Relaxed structures from a DFT study of one Ar atom in organosilicate glass (SiCOH) with two methyl groups to three Si (modelled as Si27C18O45H54)

They can include metastable forms, forms that only their symmetry keeps from distorting, and reference structures, such as a clean host or a free molecule. Many lattices were held, and may come from another functional. Learned potentials proposed many of the starting structures, and made any amorphous part.

A cell of the film with one added Ar (1 Ar, 18 C, 54 H, 45 O and 27 Si atoms), relaxed in r2SCAN+rVV10:
145
Lattice="12.579 0.0609 0.2249 0.062 11.8359 0.0011 0.2299 -0.0009 12.4264" pbc="T T T"
O 1.03 9.864 0.066
Si 2.515 9.259 0.335
H 2.998 4.217 0.364
H 7.38 8.26 0.401
O 8.267 11.235 0.389
O 11.928 0.173 0.478
C 6.542 8.961 0.473
Si 4.415 11.772 0.54
H 8.818 5.949 0.602
O 3.51 10.462 0.769
Si 2.198 1.993 1.042
H 11.577 3.078 1.113
H 10.492 6.267 1.081
H 5.745 8.49 1.057
C 10.954 9.409 1.098
Si 12.37 10.567 1.118
O 3.635 1.25 1.151
C 2.412 3.805 1.19
H 1.441 4.311 1.216
H 5.542 4.631 1.325
H 5.918 6.359 1.282
Si 7.074 10.534 1.257
O 5.825 11.585 1.306
H 9.778 4.672 1.363
C 9.574 5.747 1.369
H 2.013 7.083 1.402
H 10.043 9.889 1.458
C 2.48 8.027 1.704
H 11.164 8.535 1.723
C 5.386 5.586 1.841
H 4.32 5.815 1.804
H 2.933 4.026 2.125
H 3.489 7.808 2.067
O 1.205 1.48 2.211
O 0.301 10.82 2.423
H 9.029 1.799 2.484
H 1.915 8.432 2.551
O 7.623 10.286 2.768
Si 8.97 6.259 3.026
O 8.527 7.819 3.004
Si 0.463 0.409 3.156
O 7.687 5.336 3.442
Si 6.059 5.455 3.542
C 8.849 1.697 3.561
H 8.42 0.704 3.721
O 11.613 1.09 3.791
H 8.106 2.45 3.847
H 2.911 5.362 3.825
Si 8.25 9.211 3.815
H 10.561 10.076 3.833
H 1.163 5.426 4.138
O 10.119 6.048 4.173
O 5.462 4.134 4.274
O 10.86 3.529 4.433
O 1.388 0.157 4.462
Si 10.421 1.951 4.467
O 5.706 6.75 4.479
C 2.152 5.432 4.608
C 9.796 9.839 4.577
O 7.152 8.899 4.986
H 4.961 1.25 5.102
H 2.288 6.4 5.103
O 1.96 2.617 5.187
Si 10.386 4.858 5.239
H 10.199 9.058 5.232
H 9.622 10.73 5.187
H 6.656 1.582 5.496
Si 6.458 7.595 5.646
Si 1.606 1.136 5.731
C 5.621 1.768 5.804
Si 5.325 3.575 5.809
Si 2.32 4.077 5.839
O 10.313 1.518 6.044
O 9.027 4.503 6.046
O 11.562 5.314 6.265
O 3.851 3.993 6.399
O 7.595 6.681 6.364
H 7.378 11.001 6.533
O 0.249 1.137 6.594
O 2.792 0.597 6.678
O 6.448 4.323 6.723
H 0.304 7.895 6.651
H 11.887 9.399 6.672
H 5.484 1.327 6.793
O 5.379 8.036 6.751
Si 7.821 5.16 6.926
O 1.262 4.316 7.069
Si 11.358 1.652 7.276
O 4.078 10.223 7.298
H 8.477 0.168 7.422
C 12.218 8.649 7.401
H 8.725 10.243 7.395
C 7.993 11.057 7.438
Si 12.247 4.601 7.577
H 11.338 8.09 7.731
O 11.463 3.182 7.793
Si 2.949 11.268 7.796
O 1.527 10.532 7.896
Si 4.848 8.96 7.956
O 10.83 0.677 8.446
Si 0.489 9.47 8.545
C 8.298 5.111 8.706
H 9.132 4.415 8.844
H 4.255 2.977 8.896
O 3.834 8.087 8.85
O 6.066 9.517 8.871
Si 6.936 10.905 8.924
O 5.872 0.358 9.005
C 12.024 5.583 9.108
H 8.598 6.092 9.085
H 12.637 6.485 9.13
O 3.277 0.042 9.24
H 10.978 5.871 9.24
H 7.465 4.754 9.315
H 2.335 5.494 9.412
O 1.297 8.466 9.536
O 11.967 10.366 9.635
Si 11.403 11.864 9.842
Si 4.576 0.772 9.906
C 4.344 2.594 9.919
H 12.309 4.963 9.964
Si 2.728 7.849 10.017
H 7.938 2.147 10.25
C 2.536 6.047 10.335
O 7.794 10.854 10.304
O 12.497 1.002 10.439
H 3.417 2.846 10.445
H 5.176 3.114 10.404
H 3.445 5.633 10.779
Ar 6.03 6.484 10.789
O 10.173 11.798 10.872
H 1.707 5.866 11.028
C 7.932 1.739 11.267
Si 8.616 11.838 11.308
O 4.829 0.154 11.385
O 3.246 8.615 11.356
H 6.91 1.789 11.652
H 8.551 2.385 11.899
H 6.394 9.14 11.888
Si 12.711 1.405 12.002
O 1.729 1.573 12.043
H 12.183 3.818 11.975
H 10.722 2.838 12.158
C 11.772 2.924 12.455
H 10.998 9.069 12.499

A cell of the film with one added Ar (1 Ar, 18 C, 54 H, 45 O and 27 Si atoms), relaxed in r2SCAN+rVV10:
145
Lattice="12.579 0.0609 0.2249 0.062 11.8359 0.0011 0.2299 -0.0009 12.4264" pbc="T T T"
O 0.987 9.776 0.103
H 2.946 4.227 0.346
Si 2.501 9.24 0.343
O 8.22 11.168 0.32
H 7.336 8.186 0.405
O 11.93 0.126 0.461
C 6.494 8.884 0.463
Si 4.39 11.762 0.507
H 8.944 5.939 0.661
O 3.44 10.491 0.769
Si 2.198 1.989 1.026
O 3.652 1.273 1.095
H 5.988 6.202 1.145
H 5.714 8.427 1.08
Si 12.345 10.531 1.14
H 11.583 3.011 1.204
C 2.382 3.804 1.182
H 1.404 4.293 1.226
H 10.588 6.255 1.236
C 10.912 9.398 1.166
Si 7.037 10.48 1.203
H 5.512 4.504 1.312
O 5.797 11.54 1.264
H 2.075 7.053 1.415
H 9.858 4.66 1.473
C 9.655 5.735 1.47
H 9.999 9.916 1.461
H 4.356 5.788 1.683
C 2.532 8.004 1.709
C 5.406 5.502 1.752
H 11.094 8.573 1.863
H 2.917 4.031 2.108
H 3.551 7.803 2.052
O 1.241 1.445 2.209
O 0.271 10.819 2.438
H 9.04 1.849 2.491
H 1.976 8.397 2.568
O 7.615 10.263 2.706
O 8.504 7.798 3.042
Si 8.961 6.242 3.094
Si 0.458 0.408 3.158
O 7.663 5.31 3.44
Si 6.034 5.451 3.477
C 8.854 1.708 3.563
H 8.435 0.706 3.687
O 11.628 1.149 3.779
H 2.785 5.367 3.828
Si 8.211 9.218 3.797
H 10.53 10.053 3.849
H 8.101 2.443 3.868
H 1.034 5.363 4.137
O 5.398 4.173 4.251
O 10.057 6.044 4.294
O 5.66 6.795 4.338
O 1.361 0.131 4.473
Si 10.416 1.952 4.491
O 10.816 3.539 4.542
C 2.021 5.407 4.609
C 9.743 9.855 4.581
O 7.066 8.952 4.936
H 4.906 1.28 5.087
H 2.118 6.379 5.105
O 1.917 2.591 5.192
H 9.567 10.77 5.154
H 10.115 9.091 5.274
Si 10.328 4.856 5.361
H 6.603 1.626 5.452
Si 6.387 7.614 5.54
Si 1.582 1.107 5.742
C 5.572 1.806 5.776
Si 5.261 3.61 5.785
Si 2.245 4.059 5.839
O 10.308 1.45 6.047
O 8.976 4.502 6.185
O 7.546 6.697 6.212
O 3.785 4.015 6.374
O 11.499 5.312 6.392
H 7.382 11.06 6.456
O 0.238 1.096 6.622
O 2.777 0.572 6.679
O 6.364 4.369 6.712
O 5.305 7.982 6.67
H 5.454 1.365 6.769
H 11.71 9.352 6.803
Si 7.716 5.234 6.922
H 12.739 7.92 6.888
O 1.214 4.264 7.094
O 4.09 10.205 7.243
Si 11.338 1.589 7.29
H 8.773 10.396 7.329
H 8.404 0.301 7.357
C 7.985 11.156 7.365
C 12.12 8.598 7.484
Si 12.208 4.536 7.655
O 11.419 3.114 7.82
O 1.53 10.428 7.817
Si 2.933 11.207 7.76
H 11.283 8.021 7.889
Si 4.862 8.938 7.887
O 10.822 0.589 8.444
Si 0.499 9.416 8.555
C 8.039 5.426 8.719
O 6.134 9.483 8.73
H 4.136 2.9 8.848
Si 6.928 10.913 8.837
O 5.808 0.317 8.949
H 8.909 6.067 8.879
O 3.885 8.107 8.856
H 8.235 4.459 9.192
C 12.05 5.429 9.248
H 7.184 5.891 9.221
O 3.289 11.781 9.229
H 12.545 6.402 9.252
H 2.479 5.468 9.421
H 11 5.565 9.523
O 1.33 8.402 9.518
O 12.06 10.363 9.692
Si 4.521 0.711 9.87
C 4.262 2.528 9.871
Si 11.413 11.829 9.857
H 12.519 4.814 10.024
Si 2.779 7.84 10.013
H 8.025 2.122 10.202
O 7.773 10.855 10.223
H 5.106 3.061 10.321
C 2.696 6.031 10.335
H 3.352 2.779 10.426
Ar 9.566 8.184 10.448
O 12.444 1.04 10.451
H 3.661 5.684 10.719
O 10.17 11.713 10.865
H 1.929 5.79 11.078
C 7.959 1.709 11.214
O 4.805 0.106 11.348
Si 8.604 11.795 11.256
O 3.25 8.629 11.356
H 6.918 1.776 11.543
H 8.555 2.339 11.882
H 6.324 9.023 11.878
Si 12.685 1.394 12.022
O 1.706 1.57 12.038
H 12.112 3.802 12.074
H 10.682 2.787 12.284
C 11.741 2.887 12.543
H 10.984 8.98 12.595

A cell of the film (18 C, 54 H, 45 O and 27 Si atoms), relaxed in r2SCAN+rVV10:
144
Lattice="12.579 0.0609 0.2249 0.062 11.8359 0.0011 0.2299 -0.0009 12.4264" pbc="T T T"
O 0.969 9.679 0.143
H 7.377 8.219 0.318
O 8.197 11.212 0.294
O 11.993 0.098 0.396
H 2.95 4.262 0.382
C 6.517 8.89 0.413
Si 2.511 9.218 0.35
Si 4.371 11.758 0.492
H 9.056 5.958 0.694
O 3.389 10.514 0.767
Si 2.199 2.007 0.998
H 5.766 8.396 1.039
O 3.654 1.291 1.054
C 10.854 9.441 1.103
Si 12.336 10.511 1.118
H 11.599 2.987 1.224
C 2.374 3.819 1.199
H 1.39 4.299 1.232
H 6.032 6.13 1.151
Si 7.031 10.488 1.173
H 5.562 4.432 1.346
H 10.688 6.248 1.318
O 5.77 11.52 1.258
H 2.178 7.016 1.422
H 9.971 9.988 1.438
H 9.926 4.667 1.535
C 9.739 5.744 1.524
H 4.404 5.719 1.705
C 2.62 7.977 1.707
C 5.456 5.436 1.771
H 10.999 8.572 1.75
H 3.653 7.801 2.02
H 2.886 4.032 2.14
O 1.234 1.431 2.159
O 0.223 10.825 2.423
H 9.031 1.902 2.493
H 2.078 8.352 2.582
O 7.619 10.264 2.671
Si 0.445 0.417 3.127
Si 9.007 6.261 3.128
O 8.521 7.807 3.051
O 7.72 5.31 3.461
Si 6.088 5.429 3.495
C 8.852 1.733 3.562
H 8.448 0.722 3.664
O 11.633 1.192 3.756
Si 8.209 9.236 3.78
H 10.52 10.081 3.825
H 8.091 2.45 3.886
H 2.864 5.39 3.878
H 1.11 5.376 4.166
O 5.478 4.163 4.308
O 10.089 6.09 4.345
O 5.689 6.79 4.315
O 1.364 0.146 4.431
Si 10.418 1.979 4.484
O 10.799 3.569 4.548
C 9.734 9.89 4.562
C 2.091 5.414 4.65
O 7.05 8.977 4.909
H 9.559 10.811 5.124
H 5.031 1.289 5.166
O 1.976 2.592 5.184
H 2.179 6.379 5.163
H 10.111 9.135 5.261
Si 10.361 4.886 5.394
Si 6.394 7.628 5.516
H 6.713 1.654 5.583
Si 1.607 1.106 5.708
Si 5.334 3.625 5.85
C 5.671 1.827 5.871
Si 2.304 4.048 5.861
O 10.324 1.463 6.036
O 7.571 6.739 6.191
O 9.024 4.561 6.257
O 3.84 4.002 6.41
O 11.569 5.305 6.397
H 7.389 11.059 6.437
O 2.792 0.539 6.638
O 0.262 1.107 6.587
O 5.299 7.966 6.645
O 6.413 4.418 6.781
H 5.525 1.391 6.863
H 12.665 7.916 6.923
H 11.65 9.362 6.859
Si 7.756 5.309 6.962
O 1.264 4.233 7.113
O 4.084 10.177 7.237
Si 11.364 1.587 7.274
H 8.778 10.372 7.293
C 7.995 11.135 7.345
H 8.42 0.277 7.353
C 12.074 8.608 7.532
Si 12.258 4.52 7.665
Si 2.933 11.191 7.738
O 11.451 3.105 7.822
O 1.522 10.426 7.805
Si 4.864 8.912 7.874
H 11.245 8.046 7.972
O 10.853 0.569 8.414
Si 0.499 9.423 8.57
O 6.146 9.45 8.705
H 4.159 2.877 8.833
C 8.065 5.599 8.751
Si 6.946 10.875 8.819
O 5.825 0.276 8.947
H 8.861 6.338 8.89
O 3.899 8.079 8.852
H 7.163 5.993 9.232
O 3.294 11.778 9.201
H 8.355 4.678 9.265
C 12.084 5.422 9.251
H 12.595 6.386 9.257
H 2.486 5.458 9.451
H 11.029 5.579 9.496
O 1.347 8.403 9.512
O 12.088 10.38 9.729
Si 11.425 11.846 9.849
Si 4.532 0.686 9.853
C 4.291 2.506 9.856
H 12.522 4.807 10.044
Si 2.791 7.837 10.015
H 7.947 2.08 10.095
O 7.809 10.806 10.195
H 5.141 3.034 10.299
O 12.443 1.082 10.422
H 3.386 2.761 10.416
C 2.701 6.032 10.358
H 3.665 5.688 10.748
O 10.173 11.747 10.849
C 7.923 1.7 11.123
H 1.932 5.801 11.102
Si 8.598 11.797 11.215
O 4.799 0.071 11.331
O 3.265 8.641 11.348
H 6.894 1.767 11.488
H 8.536 2.36 11.745
H 6.319 9.038 11.842
Si 12.696 1.407 11.997
O 1.712 1.623 11.998
H 11.999 3.785 12.077
H 10.643 2.689 12.37
H 10.892 9.089 12.51
C 11.707 2.852 12.569

A cell of the film (18 C, 54 H, 45 O and 27 Si atoms), relaxed in r2SCAN+rVV10:
144
Lattice="12.1381 -0.1756 0.0355 -0.1779 12.2876 0.3125 0.0369 0.3095 12.2571" pbc="T T T"
H 10.821 5.148 0.295
C 4.443 10.592 0.519
H 9.282 3.143 0.63
H 3.983 9.597 0.567
O 1.939 11.827 0.628
C 9.846 2.227 0.817
O 4.146 1.035 1.037
H 9.132 1.415 0.992
Si 10.674 9.323 0.996
H 5.444 10.531 0.954
O 7.113 4.552 1.09
O 4.628 6.795 1.225
Si 5.54 1.799 1.265
H 12.001 4.319 1.31
C 11.342 5.19 1.256
O 11.734 10.542 1.255
H 8.632 10.637 1.341
Si 0.15 6.919 1.435
H 8.299 8.898 1.358
Si 3.363 11.806 1.38
H 10.412 2.37 1.744
O 11.254 7.978 1.682
C 9.01 9.667 1.679
O 6.669 0.74 1.773
H 10.589 5.103 2.047
O 5.437 2.992 2.369
Si 6.541 4.192 2.595
O 1.078 6.751 2.758
Si 4.952 6.798 2.8
H 9.009 9.676 2.771
O 3.149 11.466 2.954
O 5.779 5.479 3.217
O 5.847 8.105 3.156
O 6.432 10.67 3.207
O 8.657 0.007 3.324
H 8.473 2.848 3.312
O 2.182 9.066 3.338
Si 6.878 12.215 3.429
H 11.482 11.848 3.521
O 3.575 6.826 3.64
C 7.898 3.687 3.716
Si 2.106 7.495 3.744
H 0.524 1.474 3.95
H 8.585 4.522 3.888
Si 2.944 10.306 4.049
H 2.191 2.041 4.126
Si 5.875 9.424 4.083
H 10.944 10.281 4.105
H 0.85 3.183 4.298
O 6.308 0.541 4.413
H 10.89 5.97 4.352
C 11.064 11.332 4.389
C 1.169 2.155 4.508
O 4.382 9.775 4.592
H 7.498 3.375 4.685
H 10.782 7.698 4.706
Si 9.456 12.024 4.927
C 10.896 6.708 5.16
H 11.801 11.359 5.198
O 1.592 7.369 5.262
O 2.126 10.847 5.324
O 9.763 1.161 5.388
O 6.82 9.205 5.372
H 10.024 6.525 5.796
O 4.191 0.134 5.913
O 8.74 10.938 5.906
Si 5.787 0.361 5.954
H 10.118 4.155 6.018
Si 0.319 6.793 6.098
Si 1.134 1.866 6.328
H 5.722 2.749 6.484
O 0.665 5.251 6.492
Si 7.442 10.193 6.527
H 3.789 5.539 6.742
Si 2.67 11.617 6.668
O 1.73 0.422 6.767
Si 10.175 1.849 6.807
H 8.596 3.77 6.844
C 9.679 3.618 6.863
O 6.325 11.323 6.906
O 11.778 1.746 6.996
C 6.145 1.856 6.957
O 2.025 3.034 7.036
H 7.217 1.999 7.109
O 0.197 7.703 7.433
Si 1.699 4.542 7.543
H 8.666 8.44 7.643
C 3.269 5.493 7.705
H 3.707 9.677 7.731
H 10.077 4.065 7.781
H 5.678 1.752 7.943
O 9.432 1.015 7.987
H 3.077 6.518 8.037
C 7.898 9.154 7.961
C 2.984 10.44 8.038
H 7.029 8.587 8.304
H 2.06 9.939 8.337
H 3.941 5.024 8.434
H 8.3 9.731 8.797
O 0.882 4.457 8.948
H 3.382 10.957 8.918
H 9.734 6.894 9.009
Si 12.05 7.723 9.045
O 11.77 9.315 9.26
Si 9.445 0.385 9.477
H 7.218 4.223 9.584
H 10.853 5.647 9.594
C 10.62 6.716 9.628
H 6.974 11.799 9.609
O 10.095 11.268 9.746
O 1.274 7.505 9.808
H 2.118 1.784 10.026
H 7.195 1.025 10.222
H 3.367 3.034 10.172
H 6.389 7.702 10.172
H 8.16 5.45 10.443
Si 11.23 10.323 10.389
C 7.542 12.367 10.355
O 10.195 1.415 10.479
Si 1.142 3.989 10.483
C 7.728 4.448 10.528
C 2.419 2.675 10.589
H 8.547 3.732 10.64
H 10.36 6.986 10.657
O 0.297 11.414 10.964
O 11.84 3.358 11.125
Si 1.875 6.902 11.176
O 3.459 7.211 11.169
C 6.214 7.925 11.229
O 1.622 5.312 11.306
H 5.981 8.99 11.318
H 7.533 11.803 11.294
H 2.607 2.382 11.625
O 5.22 5.289 11.606
O 10.604 9.456 11.623
Si 11.019 2.084 11.703
H 4.572 11.172 11.719
H 7.151 7.739 11.767
Si 6.524 4.352 11.911
Si 4.867 6.862 11.888
O 6.048 2.796 12.123
O 12.107 1.022 12.276
O 1.152 7.616 12.436
Si 0.439 12.017 12.473

A cell of the film with one added Ar (1 Ar, 18 C, 54 H, 45 O and 27 Si atoms), relaxed in r2SCAN+rVV10:
145
Lattice="12.1381 -0.1756 0.0355 -0.1779 12.2876 0.3125 0.0369 0.3095 12.2571" pbc="T T T"
H 10.8 5.125 0.331
C 4.412 10.598 0.535
H 9.262 3.153 0.62
H 3.953 9.603 0.581
O 1.906 11.835 0.674
C 9.809 2.227 0.806
H 9.08 1.424 0.964
Si 10.655 9.304 1.008
H 5.416 10.535 0.962
O 4.118 1.041 1.057
O 7.114 4.537 1.089
O 4.664 6.838 1.223
Si 5.52 1.798 1.268
H 11.994 4.301 1.333
C 11.331 5.169 1.286
O 11.71 10.525 1.275
H 8.607 10.61 1.342
Si 0.134 6.903 1.45
H 8.281 8.869 1.376
Si 3.34 11.811 1.408
H 10.363 2.354 1.742
O 11.234 7.959 1.694
C 8.99 9.644 1.687
O 6.646 0.726 1.755
H 10.587 5.08 2.085
O 5.44 2.984 2.38
Si 6.542 4.187 2.596
O 1.075 6.753 2.764
Si 4.963 6.807 2.803
H 8.992 9.664 2.78
O 3.143 11.467 2.984
O 5.769 5.473 3.208
O 5.869 8.094 3.195
O 6.43 10.666 3.212
O 8.65 0.024 3.293
H 8.477 2.859 3.334
O 2.172 9.069 3.366
Si 6.87 12.216 3.416
O 3.576 6.833 3.628
H 11.53 12.114 3.56
C 7.9 3.702 3.725
Si 2.105 7.492 3.752
H 8.584 4.543 3.886
H 1.508 1.112 3.968
H 11.049 10.466 3.953
H 0.292 2.394 4.082
Si 5.884 9.426 4.102
Si 2.946 10.302 4.077
H 2.011 2.783 4.245
C 11.108 11.485 4.348
O 6.303 0.548 4.398
H 10.873 6.007 4.351
C 1.246 2.038 4.488
O 4.386 9.765 4.605
H 7.501 3.404 4.7
H 10.776 7.731 4.731
Si 9.461 12.066 4.891
C 10.887 6.733 5.169
H 11.81 11.462 5.187
O 1.598 7.345 5.271
O 9.694 1.195 5.38
O 6.828 9.23 5.395
O 2.143 10.843 5.362
H 10.017 6.546 5.807
O 8.796 10.925 5.844
O 4.231 0.101 5.949
Si 5.819 0.38 5.952
H 10.157 4.161 6.076
Si 0.311 6.795 6.104
Si 1.153 1.815 6.325
H 5.681 2.773 6.436
O 0.628 5.247 6.502
Ar 6.786 6.035 6.515
Si 7.499 10.221 6.517
H 3.733 5.532 6.722
Si 2.708 11.593 6.71
O 1.784 0.407 6.831
Si 10.174 1.829 6.803
O 11.776 1.658 6.941
C 6.147 1.907 6.918
C 9.727 3.607 6.916
H 8.648 3.777 6.925
O 6.413 11.376 6.91
H 7.216 2.092 7.038
O 1.984 3.025 7.034
O 0.201 7.709 7.437
Si 1.662 4.53 7.546
H 8.696 8.442 7.619
C 3.237 5.473 7.697
H 3.747 9.639 7.741
H 10.151 4.025 7.837
H 5.708 1.808 7.917
O 9.434 0.984 7.978
H 3.058 6.495 8.047
C 7.98 9.2 7.955
C 3.026 10.398 8.063
H 3.926 4.989 8.4
H 7.109 8.686 8.368
H 2.104 9.892 8.359
H 8.456 9.785 8.746
H 3.429 10.903 8.948
O 0.852 4.44 8.955
H 9.722 6.904 9.007
Si 12.044 7.72 9.049
O 11.768 9.312 9.273
Si 9.441 0.38 9.478
H 7.175 4.228 9.577
H 10.836 5.645 9.575
C 10.609 6.715 9.621
H 6.976 11.784 9.614
O 1.263 7.492 9.814
O 10.097 11.267 9.773
H 2.095 1.766 10.017
H 6.293 7.709 10.1
H 7.186 1.027 10.197
H 3.35 3.011 10.157
H 8.143 5.434 10.434
Si 11.229 10.313 10.408
C 7.536 12.368 10.353
O 10.185 1.431 10.463
Si 1.131 3.975 10.488
C 7.697 4.438 10.518
C 2.403 2.655 10.581
H 8.509 3.71 10.615
H 10.353 6.975 10.654
O 0.296 11.396 10.991
O 11.836 3.351 11.149
Si 1.861 6.889 11.184
O 3.44 7.214 11.192
C 6.184 7.932 11.165
O 1.624 5.296 11.304
H 5.961 8.998 11.269
H 7.522 11.822 11.304
H 2.599 2.359 11.615
O 5.209 5.299 11.624
H 7.152 7.74 11.644
O 10.596 9.439 11.634
Si 10.996 2.08 11.707
H 4.534 11.184 11.735
Si 6.507 4.35 11.913
Si 4.863 6.876 11.886
O 6.016 2.798 12.125
O 12.065 1.004 12.289
O 1.124 7.595 12.44
Si 0.414 12.007 12.5

A cell of the film with one added Ar (1 Ar, 18 C, 54 H, 45 O and 27 Si atoms), relaxed in r2SCAN+rVV10:
145
Lattice="12.1381 -0.1756 0.0355 -0.1779 12.2876 0.3125 0.0369 0.3095 12.2571" pbc="T T T"
H 10.768 5.231 0.26
C 4.444 10.571 0.525
H 3.969 9.584 0.572
O 1.962 11.856 0.603
H 9.297 3.143 0.675
C 9.874 2.231 0.846
O 4.192 1.023 1.034
H 9.171 1.412 1.036
Si 10.687 9.363 0.965
H 5.441 10.497 0.966
O 7.132 4.555 1.113
C 11.293 5.241 1.22
O 4.636 6.81 1.23
O 11.75 10.578 1.228
Si 5.595 1.77 1.271
H 11.928 4.354 1.254
H 8.305 8.953 1.282
H 8.649 10.691 1.285
Si 0.134 6.947 1.422
Si 3.378 11.807 1.372
C 9.015 9.715 1.622
O 11.255 8.021 1.665
O 6.713 0.69 1.76
H 10.461 2.377 1.759
Ar 2.556 3.935 1.848
H 10.539 5.159 2.011
O 5.512 2.94 2.398
Si 6.563 4.185 2.615
H 8.995 9.716 2.714
O 1.042 6.768 2.756
Si 4.939 6.783 2.809
O 3.139 11.473 2.945
O 5.739 5.446 3.218
O 5.847 8.071 3.197
O 6.453 10.632 3.213
O 8.676 -0.029 3.349
O 2.174 9.073 3.326
H 8.524 2.907 3.365
Si 6.901 12.177 3.43
O 3.549 6.821 3.627
H 11.503 11.749 3.575
Si 2.086 7.504 3.734
C 7.925 3.737 3.753
H 8.587 4.592 3.924
H 0.472 1.384 4.005
Si 2.937 10.312 4.04
H 2.138 1.96 4.148
Si 5.87 9.406 4.1
H 10.897 10.202 4.146
H 0.797 3.102 4.309
H 10.874 5.979 4.35
O 6.311 0.511 4.398
C 11.055 11.247 4.436
C 1.121 2.08 4.539
O 4.373 9.778 4.581
H 7.521 3.426 4.721
H 10.758 7.703 4.721
Si 9.462 11.985 4.96
C 10.882 6.709 5.164
O 1.578 7.385 5.254
O 2.124 10.853 5.319
H 11.782 11.243 5.255
O 9.789 1.127 5.408
O 6.793 9.201 5.408
H 10.016 6.515 5.806
O 4.184 0.146 5.9
Si 5.782 0.366 5.94
O 8.723 10.923 5.947
H 10.17 4.125 5.983
Si 0.313 6.792 6.088
Si 1.118 1.826 6.363
H 5.707 2.76 6.423
O 0.669 5.246 6.457
Si 7.414 10.192 6.56
H 3.79 5.516 6.732
Si 2.68 11.607 6.668
O 1.739 0.395 6.809
Si 10.177 1.835 6.824
C 9.718 3.614 6.837
H 8.639 3.79 6.815
C 6.144 1.881 6.91
O 6.305 11.335 6.923
H 7.216 2.035 7.045
O 2.008 3.019 7.033
O 11.773 1.7 7.058
O 0.202 7.69 7.431
Si 1.687 4.534 7.52
H 10.125 4.071 7.747
C 3.262 5.476 7.691
H 8.612 8.432 7.688
H 3.754 9.661 7.687
H 5.691 1.795 7.905
O 9.39 1.046 8.007
H 3.072 6.505 8.017
C 7.853 9.157 8.002
C 3.03 10.414 8.016
H 6.977 8.603 8.348
H 2.115 9.901 8.326
H 3.926 5.008 8.427
H 8.263 9.733 8.835
O 0.853 4.468 8.917
H 3.438 10.925 8.894
H 9.743 6.935 9.018
Si -0.078 7.925 9.002
O 11.783 9.349 9.22
Si 9.428 0.393 9.487
H 7.241 4.254 9.603
H 10.851 5.686 9.615
C 10.627 6.758 9.639
H 6.969 11.776 9.618
O 10.11 11.297 9.725
O 1.286 7.553 9.806
H 2.11 1.807 10.003
H 3.345 3.071 10.155
H 6.385 7.662 10.165
H 7.176 0.988 10.253
Si 11.252 10.354 10.358
C 7.533 12.339 10.369
O 10.161 1.419 10.504
Si 1.111 4.007 10.454
C 7.746 4.478 10.55
H 8.164 5.486 10.475
C 2.398 2.701 10.568
H 8.575 3.772 10.656
H 10.368 7.041 10.665
O 0.321 11.442 10.935
O 11.81 3.377 11.099
Si 1.872 6.919 11.168
O 3.462 7.19 11.173
C 6.214 7.903 11.218
O 1.581 5.336 11.268
H 5.978 8.968 11.29
H 7.536 11.761 11.3
H 2.586 2.409 11.604
O 5.224 5.271 11.642
O 10.635 9.482 11.592
Si 11.014 2.098 11.703
H 4.585 11.147 11.724
H 7.154 7.728 11.755
Si 6.546 4.353 11.933
Si 4.869 6.849 11.897
O 6.098 2.788 12.139
O 12.132 1.052 12.245
O 1.161 7.629 12.438
Si 0.462 12.047 12.445
